Relaxed structures from a DFT study of an O vacancy near the interface of La-doped HfO2/SiO2 on Si(001)

They can include metastable forms and reference structures, such as a clean host or a free molecule. Learned potentials proposed many of the starting structures, and made any amorphous part.

A reaction's end (H5Hf29La4O127Si122, charge +1), relaxed in r2SCAN:
287
Lattice="10.8885 0 0 0 10.8885 0 -0.2157 0.2866 38.3443" pbc="T T T"
Si 7.342 1.506 0.145
Si 6.425 6.606 0.324
Si 3.557 9.481 0.286
Si 9.245 3.973 0.465
Si 4.296 4.355 0.507
Si 1.643 7.019 0.456
Si 9.945 10.041 0.493
Si 0.685 0.964 0.604
Si 5.524 2.632 1.494
Si 5.319 8.33 1.518
Si 10.874 8.212 1.649
Si 8.009 5.512 1.703
Si 2.501 0.043 1.768
Si 8.246 0.094 1.79
Si 10.755 2.786 1.815
Si 2.773 5.528 1.85
Si 4.034 1.421 2.936
Si 6.722 4.061 3.037
Si 9.441 6.882 2.988
Si 6.728 9.601 2.957
Si 1.314 4.149 3.077
Si 4.082 6.986 3.102
Si 9.44 1.488 3.242
Si 1.255 9.538 3.162
Si 5.363 0.063 4.348
Si 2.697 2.772 4.383
Si 5.398 5.507 4.388
Si 10.804 5.527 4.386
Si 8.083 8.238 4.358
Si 10.814 0.059 4.495
Si 8.048 2.822 4.523
Si 2.665 8.235 4.492
Si 1.335 1.424 5.794
Si 6.682 1.411 5.795
Si 4.013 4.164 5.755
Si 9.465 4.187 5.8
Si 1.275 6.858 5.792
Si 6.768 6.857 5.761
Si 4.036 9.619 5.788
Si 9.422 9.58 5.782
Si 8.075 0.053 7.134
Si 5.346 2.801 7.144
Si 10.828 2.8 7.128
Si 2.644 5.494 7.133
Si 5.391 8.225 7.119
Si 10.807 8.239 7.139
Si 2.681 0.069 7.169
Si 8.117 5.533 7.169
Si 4.007 1.448 8.531
Si 9.447 1.425 8.478
Si 1.292 4.147 8.505
Si 6.734 4.149 8.501
Si 4.016 6.866 8.482
Si 9.47 6.896 8.527
Si 1.296 9.589 8.511
Si 6.734 9.588 8.503
Si -0.055 0.1 9.85
Si 5.398 0.088 9.858
Si 2.622 2.785 9.881
Si 8.067 2.756 9.861
Si -0.05 5.526 9.859
Si 5.373 5.515 9.86
Si 2.659 8.207 9.867
Si 8.096 8.249 9.873
Si 4.004 4.135 11.207
Si 9.465 4.128 11.151
Si 6.741 6.876 11.227
Si 4.037 9.608 11.178
Si 9.455 9.649 11.192
Si 1.276 1.445 11.278
Si 6.705 1.429 11.301
Si 1.315 6.84 11.267
Si 8.1 5.433 12.508
Si 10.816 8.287 12.515
Si 10.769 2.842 12.611
Si 2.677 5.423 12.632
Si 5.391 8.283 12.561
Si 2.709 10.953 12.563
Si 8.136 10.979 12.629
Si 5.267 2.784 12.652
Si 9.479 6.833 13.775
Si 6.698 4.151 13.926
Si 4.051 6.877 13.88
Si 1.305 9.639 13.879
Si 9.427 1.515 14.031
Si 6.769 9.612 13.976
Si 3.911 1.415 14.11
Si 1.303 4.059 14.072
Si 0.318 0.469 15.117
Si 0.233 5.848 15.131
Si 7.921 7.903 15.125
Si 2.482 8.046 15.139
Si 5.624 5.78 15.225
Si 5.624 0.304 15.31
Si 1.994 2.173 15.433
Si 7.767 2.631 15.358
O 1.345 6.96 15.6
O 6.786 6.865 15.709
O 6.698 1.453 15.804
O 8.833 8.357 16.416
H 5.023 5.208 16.459
O 3.186 8.563 16.53
H -0.075 10.859 16.454
O 10.468 5.421 16.568
O 8.192 3.441 16.731
O 5.052 10.478 16.675
O 2.054 2.347 17.114
Si 3.804 9.765 17.394
O 2.645 10.806 17.744
Si 8.925 8.299 18.002
Si 10.555 5.614 18.142
Si 1.932 1.248 18.326
Si 8.179 3.956 18.255
O 7.289 5.294 18.52
O 9.46 9.728 18.486
O 9.926 7.093 18.583
O 0.381 0.839 18.656
O 9.674 4.394 18.737
O 7.489 7.961 18.666
O 1.153 5.589 18.777
O 4.341 9.152 18.81
O 7.585 2.78 19.171
O 5.228 6.683 19.179
Si 6.843 6.618 19.327
Si 10.334 10.682 19.458
O 2.604 1.675 19.739
Si 4.286 7.847 19.785
O 5.766 0.965 19.892
O 3.246 4.646 20.137
Si 2.077 5.755 20.089
O 2.817 7.207 20.057
Si 6.602 2.255 20.324
O 0.358 9.571 20.269
O 9.393 0.557 20.496
O 5.616 3.532 20.725
O 7.274 6.677 20.907
O 2.896 9.864 20.909
O 5.112 8.47 21.063
Hf 4.761 10.601 21.056
O 0.553 3.087 21.253
Si 4.278 4.261 21.324
O 1.065 5.639 21.389
La 10.025 7.433 21.38
Si 1.431 9.779 21.514
O 9.469 5.038 21.633
Hf 2.107 1.954 21.662
O 7.47 2.075 21.697
O 8.523 9.136 21.716
Si 0.03 4.411 21.977
O 4.934 5.515 22.112
Hf 8.415 0.257 22.172
O 1.097 0.296 22.267
O 3.963 0.955 22.322
Hf 6.785 8.327 22.329
O 6.352 10.386 22.345
O 3.421 3.412 22.39
O 1.074 8.531 22.436
La 7.314 4.502 22.541
H 7.819 6.878 23.181
O 9.66 0.529 23.618
O 0.014 4.132 23.559
O 2.641 6.819 23.708
O 10.158 7.351 23.696
O 5.324 8.087 23.821
O 1.991 1.982 23.939
Hf 4.481 6.344 23.919
O 5.742 2.777 23.989
Hf 4.021 1.801 24.19
O 7.566 9.049 24.299
Hf 1.111 7.837 24.441
O 6.342 5.301 24.461
Hf 0.525 0.802 24.597
O 1.361 9.874 24.939
Hf 8.674 7.487 25.005
O 4.244 10.833 24.977
Hf 5.873 9.694 25.28
O 0.771 6.031 25.449
Hf 10.701 4.282 25.518
O 8.982 5.494 25.571
O 10.376 2.163 25.736
Hf 5.979 3.772 25.773
O 4.21 5.726 25.831
O 4.254 2.673 26.165
O 9.867 8.472 26.207
O 7.642 2.929 26.344
O 2.249 7.894 26.281
O 4.77 8.636 26.54
O 1.912 0.875 26.627
Hf 2.767 9.845 26.556
O 6.713 10.814 26.667
O 1.513 3.976 26.775
Hf 2.323 5.903 26.768
O 7.434 7.456 26.828
Hf 9.125 1.984 27.411
O 6.361 5.071 27.362
Hf 5.399 6.86 27.363
O 9.849 4.092 27.522
Hf 8.339 5.507 27.573
O 9.673 10.912 27.705
Hf 3.194 1.974 27.79
O 4.068 10.881 27.907
Hf 8.991 8.847 27.99
O 3.802 5.948 28.267
O 1.086 6.111 28.382
O 1.697 9.569 28.37
Hf 6.135 0.349 28.533
O 9.278 6.871 28.669
O 10.721 2.136 28.781
Hf 0.664 4.041 28.796
O 7.599 1.803 28.922
O 5.019 2.115 29.034
O 2.51 3.381 29.116
O 7.431 9.634 29.068
Hf 0.337 11.068 29.158
O 5.77 7.25 29.28
O 8.039 4.688 29.439
O 2.259 0.916 29.529
O 10.33 9.182 29.483
Hf 1.12 7.727 29.677
O 3.188 8.008 29.753
Hf 3.225 10.027 29.957
Hf 6.708 3.315 30.137
O 5.236 10.211 30.125
Hf 4.112 6.182 30.231
O 5.107 4.447 30.487
O -0.055 4.647 30.633
Hf 6.461 8.64 30.649
O 2.161 5.805 30.82
Hf 9.087 5.895 30.855
O 8.09 7.606 30.891
O -0.175 7.162 31.033
La 3.583 2.346 31.13
O 1.503 9.256 31.149
O -0.088 0.534 31.157
O 6.107 2.014 31.63
O 1.179 2.907 31.716
O 5.082 7.45 31.726
O 7.852 4.265 31.843
Si 1.341 4.686 31.788
O 3.336 10.902 31.835
La 9.753 8.982 31.994
Si 0.053 1.796 32.172
O 9.44 2.342 32.277
O 2.946 4.316 32.507
O 7.237 9.593 32.451
O 9.252 6.528 32.935
Si 8.481 3.378 33.061
O 0.655 5.229 33.136
Hf 2.282 9.71 33.054
Si 6.02 1.966 33.26
Si 4.61 7.442 33.301
O 3.078 7.936 33.334
O 4.812 3.04 33.583
O 0.533 1.338 33.671
O 4.784 5.868 33.719
O 5.75 0.459 33.778
Si 3.966 4.454 33.763
O 0.296 9.738 33.844
O 7.375 2.546 33.894
Si 10.147 5.597 33.882
Si 6.465 9.866 33.87
O 9.328 4.212 34.129
O 5.487 8.569 34.078
O 3.056 10.66 34.605
Si 0.042 11.093 34.762
O 9.417 0.538 35.226
O 3.234 4.447 35.168
O 7.392 9.897 35.205
O 10.512 6.186 35.328
Si 2.62 0.405 36.007
O 2.751 2.021 36
O 0.997 11.001 36.061
Si 8.245 10.83 36.229
Si 2.497 3.58 36.307
O 0.949 4.064 36.321
Si 0.098 5.411 36.669
O 7.253 0.989 37.011
O 3.471 10.637 37.228
O 9.057 9.974 37.346
H 6.85 7.413 37.432
O 9.691 4.992 37.516
O 0.973 6.484 37.476
H 0.829 1.803 37.633
O 3.173 3.942 37.705
O 8.027 3.119 38.195
O 5.096 5.758 38.192
O 2.414 8.48 38.224

A reaction's end (H5Hf29La4O127Si122, charge +1), relaxed in r2SCAN:
287
Lattice="10.8885 0 0 0 10.8885 0 -0.2157 0.2866 38.3443" pbc="T T T"
Si 7.362 1.483 0.135
Si 6.39 6.541 0.304
Si 3.581 9.43 0.314
Si 9.3 3.936 0.409
Si 1.67 6.971 0.495
Si 9.927 9.993 0.468
Si 0.678 0.919 0.575
Si 4.278 4.291 0.592
Si 5.564 2.596 1.524
Si 5.337 8.283 1.531
Si 8.039 5.479 1.645
Si -0.008 8.183 1.641
Si 2.508 0.02 1.753
Si 8.257 0.067 1.784
Si 10.776 2.751 1.8
Si 2.787 5.504 1.918
Si 4.044 1.391 2.938
Si 6.768 4.045 3.029
Si 9.443 6.852 2.971
Si 6.741 9.575 2.957
Si 1.314 4.113 3.095
Si 4.104 6.97 3.136
Si 9.454 1.465 3.233
Si 1.262 9.52 3.154
Si 5.372 0.036 4.349
Si 2.712 2.745 4.391
Si 5.433 5.485 4.392
Si 10.804 5.504 4.385
Si 8.099 8.215 4.354
Si 10.829 0.041 4.493
Si 8.073 2.803 4.524
Si 2.674 8.228 4.499
Si 1.348 1.404 5.8
Si 6.695 1.394 5.789
Si 4.033 4.146 5.751
Si 9.477 4.171 5.809
Si 1.283 6.841 5.787
Si 6.788 6.843 5.768
Si 4.047 9.605 5.799
Si 9.436 9.562 5.778
Si 5.362 2.786 7.144
Si 10.846 2.788 7.132
Si 2.661 5.482 7.127
Si 5.406 8.212 7.123
Si 10.821 8.226 7.139
Si 8.088 10.929 7.13
Si 2.696 0.057 7.178
Si 8.133 5.521 7.178
Si 4.021 1.441 8.536
Si 9.459 1.416 8.477
Si 1.309 4.14 8.506
Si 6.746 4.14 8.503
Si 4.027 6.856 8.483
Si 9.485 6.889 8.532
Si 1.308 9.578 8.514
Si 6.747 9.582 8.506
Si -0.04 0.096 9.85
Si 5.412 0.083 9.863
Si 2.637 2.78 9.885
Si 8.082 2.751 9.862
Si -0.03 5.522 9.862
Si 5.385 5.508 9.861
Si 2.674 8.202 9.871
Si 8.112 8.246 9.876
Si 4.016 4.133 11.21
Si 9.481 4.126 11.15
Si 6.751 6.875 11.224
Si 4.045 9.609 11.185
Si 9.471 9.651 11.194
Si 1.288 1.442 11.282
Si 6.717 1.43 11.304
Si 1.332 6.841 11.273
Si 8.115 5.436 12.502
Si -0.051 8.297 12.519
Si 8.153 0.098 12.629
Si 10.783 2.843 12.614
Si 2.694 5.423 12.638
Si 5.403 8.284 12.561
Si 2.72 10.957 12.578
Si 5.277 2.786 12.657
Si 9.491 6.845 13.763
Si 6.709 4.161 13.919
Si 4.066 6.88 13.886
Si 1.318 9.646 13.904
Si 9.44 1.523 14.037
Si 6.779 9.623 13.967
Si 3.917 1.427 14.127
Si 1.315 4.064 14.075
Si 0.328 0.484 15.138
Si 0.239 5.856 15.116
Si 7.94 7.924 15.114
Si 5.65 5.794 15.226
Si 2.497 8.041 15.152
Si 5.639 0.312 15.308
Si 7.773 2.645 15.353
Si 1.998 2.193 15.46
O 1.354 6.958 15.61
O 6.812 6.883 15.708
O 6.712 1.461 15.805
O 8.859 8.406 16.395
H 5.055 5.219 16.462
O 10.443 5.429 16.538
H -0.076 10.888 16.477
O 3.215 8.541 16.551
O 8.18 3.477 16.718
O 5.076 10.469 16.673
O 2.04 2.385 17.147
Si 3.795 9.794 17.366
O 2.621 10.841 17.625
Si 8.948 8.334 17.98
Si 10.537 5.634 18.109
Si 8.147 4.032 18.227
Si 1.956 1.249 18.33
O 7.286 5.4 18.449
O 9.531 9.725 18.507
O 9.907 7.103 18.558
O 7.488 8.06 18.628
O 0.426 0.821 18.718
O 9.647 4.435 18.727
O 1.141 5.605 18.724
O 4.253 9.276 18.856
O 5.197 6.784 19.081
O 7.508 2.903 19.159
Si 6.812 6.714 19.253
Si 10.38 10.663 19.513
O 2.678 1.583 19.746
Si 4.244 7.901 19.758
O 5.666 1.159 19.869
Si 2.053 5.793 20.037
O 2.773 7.257 20.013
O 3.238 4.709 20.109
Si 6.52 2.424 20.326
O 0.343 9.564 20.398
O 9.373 0.575 20.467
O 5.595 3.741 20.757
O 7.24 6.775 20.84
O 5.075 8.504 21.016
Hf 4.741 10.65 20.95
O 2.853 9.872 21.122
O 0.623 3.035 21.259
O 1.057 5.641 21.345
Si 4.205 4.36 21.359
La 9.94 7.285 21.422
O 9.49 4.911 21.649
Hf 2.149 1.856 21.684
O 7.428 2.255 21.68
Si 1.374 9.722 21.698
Si 0.091 4.363 21.971
O 6.504 10.444 22.013
O 8.759 9.279 22.081
Hf 8.411 0.526 22.151
O 4.711 5.65 22.217
O 4.081 1.028 22.279
Hf 6.709 8.393 22.349
O 1.052 0.28 22.402
O 3.369 3.423 22.353
La 7.26 4.767 22.526
O 0.953 8.494 22.64
H 9.096 9.218 22.994
O 9.641 0.667 23.631
O 0.202 4.198 23.558
O 9.992 7.118 23.675
O 5.154 8.265 23.688
O 2.105 1.953 23.945
O 5.72 3.241 23.886
Hf 4.396 6.5 24.034
Hf 4.146 1.974 24.116
O 7.41 9.052 24.276
O 2.527 6.883 24.495
Hf 0.583 0.851 24.626
O 6.44 5.801 24.561
Hf 0.641 7.929 24.75
Hf 8.332 7.236 24.801
O 4.657 11.072 24.842
O 1.348 9.885 25.015
Hf 5.847 9.646 25.388
Hf 10.651 4.296 25.485
O 8.813 5.349 25.566
O 10.407 2.21 25.722
O 0.443 6.138 25.707
Hf 6.057 3.93 25.78
O 4.31 5.538 25.831
O 9.727 8.567 25.796
O 4.421 2.708 26.126
O 7.562 2.773 26.253
O 4.522 8.453 26.359
O 2.016 0.884 26.539
O 1.527 4.049 26.585
Hf 2.314 5.95 26.581
Hf 2.661 9.791 26.648
O 7.39 7.558 26.819
O 1.751 7.969 26.771
O 6.935 10.424 26.882
Hf 5.423 6.809 27.323
Hf 9.103 2.045 27.382
O 6.521 5.1 27.429
O 9.845 4.126 27.522
Hf 8.513 5.692 27.64
O 9.721 11.008 27.55
Hf 3.362 1.891 27.691
Hf 8.859 9.122 27.67
O 4.182 10.785 27.76
O 3.748 6.02 28.16
O 9.644 7.224 28.186
O 1.17 5.965 28.388
O 1.656 9.746 28.431
Hf 6.159 0.272 28.65
O -0.159 2.148 28.749
Hf 0.773 4.004 28.699
O 7.626 1.883 28.932
O 2.62 3.315 28.883
O 5.025 2.001 29.027
Hf 0.812 7.817 29.111
O 5.685 7.296 29.212
Hf 0.307 0.275 29.292
O 10.191 9.347 29.334
O 7.54 9.684 29.256
O 2.323 0.932 29.534
O 8.226 4.905 29.521
O 2.826 7.91 29.832
Hf 3.986 6.206 30.137
Hf 3.123 9.985 30.062
O 5.187 10.058 30.09
Hf 6.854 3.448 30.156
O 5.202 4.507 30.342
O 0.053 4.529 30.522
Hf 6.54 8.527 30.633
O -0.043 7.17 30.797
O 8.169 7.424 30.754
O 2.475 5.092 30.938
La 3.606 2.506 30.976
Hf 9.343 5.816 31.098
O 1.304 9.628 31.114
O 10.452 0.691 31.192
O 6.139 2.106 31.576
O 5.018 7.406 31.648
O 1.166 2.761 31.783
La 9.778 9.025 31.826
O 3.369 10.945 31.849
O 7.984 4.19 31.884
Si 1.268 4.473 31.899
Si 0.01 1.744 32.334
O 7.225 9.517 32.418
O 0.051 5.122 32.813
O 9.593 2.461 32.897
O 9.23 6.847 33.041
Hf 2.201 9.84 33.044
O 2.972 8.03 33.149
Si 5.93 2.011 33.193
O 2.401 4.322 33.203
Si 4.482 7.467 33.201
Si 8.406 3.463 33.292
O 4.662 3.079 33.394
O 5.737 0.473 33.661
O 0.674 1.023 33.652
O 4.553 5.894 33.668
Si 6.408 9.854 33.801
Si 3.825 4.448 33.92
O 0.204 9.537 33.893
O 7.202 2.634 33.963
Si 9.957 5.759 33.971
O 5.388 8.577 33.987
O 8.921 4.562 34.348
O 3.087 10.596 34.638
Si 0.027 10.887 34.808
O 9.424 0.458 35.243
O 7.307 9.906 35.166
O -0.191 6.195 35.31
O 3.67 4.307 35.505
Si 2.628 0.311 36.039
O 2.747 1.928 36.065
O 1.009 10.849 36.095
O 1.111 4.066 36.207
Si 8.201 10.778 36.21
Si 2.617 3.489 36.418
Si 0.222 5.356 36.642
O 7.246 0.963 37.004
O 3.505 10.559 37.249
O 8.995 9.909 37.339
O 9.797 4.877 37.436
H 6.768 7.343 37.388
O 1.046 6.403 37.522
H 0.785 1.765 37.595
O 3.055 3.783 37.927
O 8.058 3.087 38.17
O 5.042 5.691 38.214
O 2.438 8.427 38.261

A reaction's end (H5Hf29La4O127Si122, charge +1), relaxed in HSE06:
287
Lattice="10.8885 0 0 0 10.8885 0 -0.2157 0.2866 38.3443" pbc="T T T"
Si 7.341 1.506 0.168
Si 6.423 6.606 0.344
Si 3.549 9.473 0.304
Si 9.241 3.969 0.478
Si 4.302 4.354 0.53
Si 1.633 7.02 0.478
Si 9.936 10.038 0.527
Si 0.676 0.953 0.636
Si 5.528 2.63 1.514
Si 5.31 8.326 1.534
Si 8.01 5.512 1.717
Si 10.872 8.214 1.675
Si 2.499 0.037 1.788
Si 8.239 0.095 1.813
Si 10.746 2.781 1.833
Si 2.769 5.524 1.863
Si 4.033 1.419 2.948
Si 9.438 6.88 3.003
Si 6.719 9.599 2.97
Si 1.309 4.146 3.088
Si 6.723 4.06 3.05
Si 4.075 6.984 3.115
Si 1.253 9.537 3.182
Si 9.434 1.488 3.26
Si 5.358 0.062 4.357
Si 2.694 2.769 4.389
Si 5.395 5.505 4.393
Si 10.801 5.524 4.395
Si 8.078 8.238 4.365
Si 10.812 0.06 4.506
Si 8.044 2.822 4.537
Si 2.661 8.232 4.505
Si 1.332 1.423 5.8
Si 6.677 1.409 5.801
Si 4.009 4.163 5.756
Si 9.462 4.187 5.807
Si 1.271 6.855 5.798
Si 6.764 6.855 5.763
Si 4.032 9.618 5.794
Si 9.418 9.579 5.785
Si 8.071 0.053 7.134
Si 5.34 2.801 7.143
Si 10.826 2.798 7.128
Si 2.642 5.492 7.133
Si 5.388 8.224 7.118
Si 10.803 8.239 7.138
Si 2.678 0.068 7.17
Si 8.113 5.533 7.169
Si 4.002 1.448 8.527
Si 9.444 1.425 8.474
Si 1.288 4.146 8.501
Si 6.731 4.149 8.496
Si 4.013 6.864 8.477
Si 9.465 6.897 8.522
Si 1.292 9.588 8.506
Si 6.731 9.587 8.498
Si 5.396 0.089 9.846
Si 10.831 0.1 9.841
Si -0.054 5.527 9.847
Si 2.617 2.785 9.873
Si 8.064 2.755 9.852
Si 5.371 5.515 9.851
Si 2.655 8.205 9.858
Si 8.092 8.249 9.864
Si 9.462 4.129 11.135
Si 4.001 4.134 11.192
Si 6.739 6.875 11.215
Si 4.035 9.609 11.161
Si 9.451 9.649 11.177
Si 1.271 1.445 11.267
Si 6.701 1.428 11.288
Si 1.311 6.839 11.253
Si 8.099 5.432 12.492
Si 5.389 8.286 12.54
Si 10.81 8.285 12.496
Si 2.708 10.954 12.543
Si 5.262 2.782 12.633
Si 10.765 2.846 12.594
Si 2.673 5.422 12.612
Si 8.135 10.981 12.61
Si 9.478 6.83 13.759
Si 1.299 9.641 13.85
Si 6.692 4.151 13.901
Si 4.045 6.881 13.851
Si 9.421 1.521 14.008
Si 1.303 4.058 14.048
Si 6.769 9.614 13.951
Si 3.909 1.413 14.088
Si 0.319 0.476 15.082
Si 0.238 5.847 15.11
Si 7.913 7.9 15.1
Si 2.477 8.053 15.108
Si 5.614 5.782 15.189
Si 5.625 0.303 15.285
Si 7.759 2.633 15.335
Si 1.995 2.172 15.404
O 1.347 6.963 15.564
O 6.773 6.866 15.666
O 6.695 1.453 15.774
H 5.012 5.212 16.424
O 8.815 8.341 16.4
H -0.073 10.868 16.419
O 3.176 8.579 16.494
O 10.49 5.417 16.551
O 5.058 10.466 16.644
O 8.178 3.449 16.705
O 2.05 2.341 17.083
Si 3.808 9.764 17.366
O 2.669 10.82 17.724
Si 8.929 8.286 17.982
Si 10.559 5.61 18.123
Si 8.171 3.961 18.229
Si 1.935 1.248 18.3
O 9.476 9.713 18.45
O 7.289 5.298 18.514
O 0.39 0.815 18.622
O 9.929 7.084 18.562
O 9.667 4.394 18.708
O 7.503 7.958 18.666
O 1.15 5.582 18.768
O 4.337 9.141 18.778
O 7.569 2.785 19.136
O 5.235 6.689 19.169
Si 6.847 6.621 19.321
Si 10.341 10.666 19.426
O 2.583 1.683 19.72
Si 4.287 7.85 19.767
O 5.744 0.988 19.883
O 2.823 7.201 20.037
O 3.242 4.647 20.133
Si 2.075 5.755 20.076
Si 6.597 2.268 20.3
O 0.354 9.56 20.254
O 9.392 0.543 20.452
O 5.624 3.55 20.715
O 7.27 6.677 20.903
O 2.896 9.862 20.88
O 5.113 8.481 21.04
Hf 4.757 10.606 21.039
O 0.551 3.092 21.273
Si 4.278 4.261 21.314
O 1.06 5.645 21.373
La 10.03 7.437 21.4
Si 1.435 9.775 21.488
Hf 2.105 1.951 21.65
O 7.478 2.089 21.662
O 9.474 5.047 21.66
O 8.537 9.135 21.725
Si 0.037 4.42 21.988
Hf 8.425 0.266 22.134
O 4.926 5.509 22.111
O 1.098 0.289 22.237
O 3.952 0.932 22.325
Hf 6.787 8.342 22.322
O 6.373 10.392 22.294
O 3.436 3.392 22.368
O 1.085 8.532 22.419
La 7.299 4.515 22.505
H 7.825 6.877 23.178
O 9.66 0.554 23.586
O 0.043 4.156 23.57
O 2.652 6.827 23.714
O 10.163 7.392 23.704
O 5.331 8.09 23.809
O 1.993 1.97 23.922
Hf 4.488 6.348 23.921
O 5.745 2.738 23.996
Hf 4.021 1.781 24.193
O 7.555 9.052 24.3
O 6.33 5.27 24.436
Hf 1.127 7.854 24.433
Hf 0.512 0.812 24.578
O 1.354 9.892 24.941
Hf 8.681 7.507 25.016
O 4.256 10.821 24.992
Hf 5.879 9.681 25.308
Hf 10.704 4.304 25.525
O 0.77 6.059 25.45
O 8.989 5.517 25.585
O 10.386 2.17 25.739
Hf 6 3.748 25.761
O 4.21 5.76 25.837
O 4.268 2.669 26.168
O 9.841 8.501 26.228
O 7.66 2.92 26.342
O 2.237 7.919 26.277
O 4.767 8.624 26.549
O 1.944 0.883 26.634
Hf 2.767 9.861 26.564
O 6.714 10.792 26.698
O 1.503 4.018 26.777
Hf 2.32 5.933 26.77
O 7.429 7.459 26.832
O 6.367 5.069 27.341
Hf 9.139 1.992 27.422
Hf 5.401 6.854 27.372
O 9.851 4.099 27.53
Hf 8.339 5.514 27.58
O 9.676 10.924 27.738
Hf 3.224 1.961 27.808
O 4.079 10.869 27.928
Hf 8.99 8.855 28.015
O 3.8 5.963 28.272
O 1.094 6.128 28.392
O 1.706 9.577 28.392
Hf 6.146 0.34 28.561
O 9.271 6.878 28.678
O -0.153 2.144 28.782
Hf 0.68 4.052 28.795
O 7.598 1.813 28.929
O 5.022 2.1 29.057
O 2.517 3.372 29.108
O 7.436 9.634 29.102
Hf 0.341 11.078 29.183
O 5.771 7.245 29.296
O 8.032 4.698 29.446
O 2.269 0.919 29.543
O 10.339 9.187 29.499
Hf 1.121 7.741 29.692
O 3.183 8.006 29.789
Hf 3.228 10.029 29.974
O 5.241 10.194 30.144
Hf 6.709 3.319 30.152
Hf 4.113 6.183 30.237
O 5.101 4.44 30.491
O -0.048 4.644 30.637
Hf 6.465 8.627 30.673
O 2.174 5.77 30.833
Hf 9.097 5.896 30.86
O 8.101 7.606 30.91
O -0.169 7.16 31.038
La 3.577 2.358 31.138
O -0.096 0.544 31.174
O 1.503 9.268 31.166
O 6.096 2.022 31.642
O 1.177 2.902 31.732
O 5.087 7.434 31.745
O 7.856 4.265 31.845
Si 1.338 4.675 31.801
O 3.331 10.916 31.844
La 9.761 8.965 32.011
Si 0.048 1.798 32.193
O 9.441 2.353 32.297
O 2.936 4.296 32.539
O 7.258 9.58 32.478
O 9.265 6.538 32.944
Si 8.475 3.387 33.071
O 0.644 5.22 33.143
Hf 2.286 9.726 33.07
Si 6.018 1.965 33.269
Si 4.613 7.44 33.319
O 3.093 7.958 33.348
O 4.811 3.035 33.597
O 0.517 1.334 33.69
O 4.766 5.866 33.738
O 5.768 0.453 33.781
Si 3.962 4.445 33.785
O 7.37 2.554 33.898
Si 10.146 5.599 33.894
O 0.295 9.74 33.853
Si 6.479 9.86 33.889
O 9.309 4.228 34.139
O 5.501 8.561 34.089
O 3.047 10.677 34.623
Si 0.036 11.086 34.779
O 3.249 4.43 35.196
O 7.383 9.896 35.236
O 9.413 0.517 35.252
O 10.516 6.178 35.341
Si 2.61 0.404 36.03
O 2.739 2.017 36.043
O 0.99 10.997 36.075
Si 2.504 3.579 36.338
Si 8.242 10.823 36.26
O 0.963 4.077 36.351
Si 0.095 5.412 36.688
O 7.254 0.985 37.04
O 3.458 10.625 37.245
O 9.05 9.973 37.38
O 9.69 4.977 37.527
O 0.943 6.497 37.501
H 6.844 7.414 37.451
H 0.811 1.782 37.659
O 3.183 3.936 37.731
O 8.015 3.122 38.218
O 5.099 5.756 38.219
O 2.409 8.472 38.249
